Relaxed surfaces of Ba3SrGe2 (P21/m)

Miller indices refer to the conventional cell with roughly a = 8.5 Å, b = 5.3 Å, c = 10.0 Å, beta = 90.8°. A slab's termination, or an adsorbate's site, needn't be the most stable one. Unless it was free, the lattice is the bulk crystal's, which may come from another functional.

A (100) slab (6 Ba, 4 Ge and 2 Sr atoms), relaxed in RPBE:
12
Lattice="5.4464 0 0 0 10.0943 0 0 0 23.9969" pbc="T T F"
Ba 1.362 2.993 8.215
Ba 1.362 8.88 8.566
Ge 4.085 1.082 9.563
Ge 1.362 5.952 10.004
Sr 4.085 4.416 10.696
Ba 4.085 8.361 11.732
Ba 1.362 1.734 12.265
Sr 1.362 5.679 13.301
Ge 4.085 4.142 13.993
Ge 1.362 9.012 14.434
Ba 4.085 1.214 15.431
Ba 4.085 7.101 15.782

A (100) slab with N added as an adsorbate (6 Ba, 4 Ge, 1 N and 2 Sr atoms), relaxed in RPBE with the first 7 atoms held:
13
Lattice="5.4464 0 0 0 10.0943 0 0 0 23.9969" pbc="T T F"
Ba 1.362 2.993 6.965
Ba 1.362 8.88 7.316
Ge 4.085 1.082 8.313
Ge 1.362 5.952 8.754
Sr 4.085 4.416 9.446
Ba 4.085 8.361 10.482
Ba 1.362 1.734 11.015
Sr 1.362 5.889 11.897
N 4.085 5.871 11.92
Ge 4.085 4.105 12.737
Ge 1.364 9.146 13.142
Ba 4.086 1.198 14.101
Ba 4.085 7.057 14.275
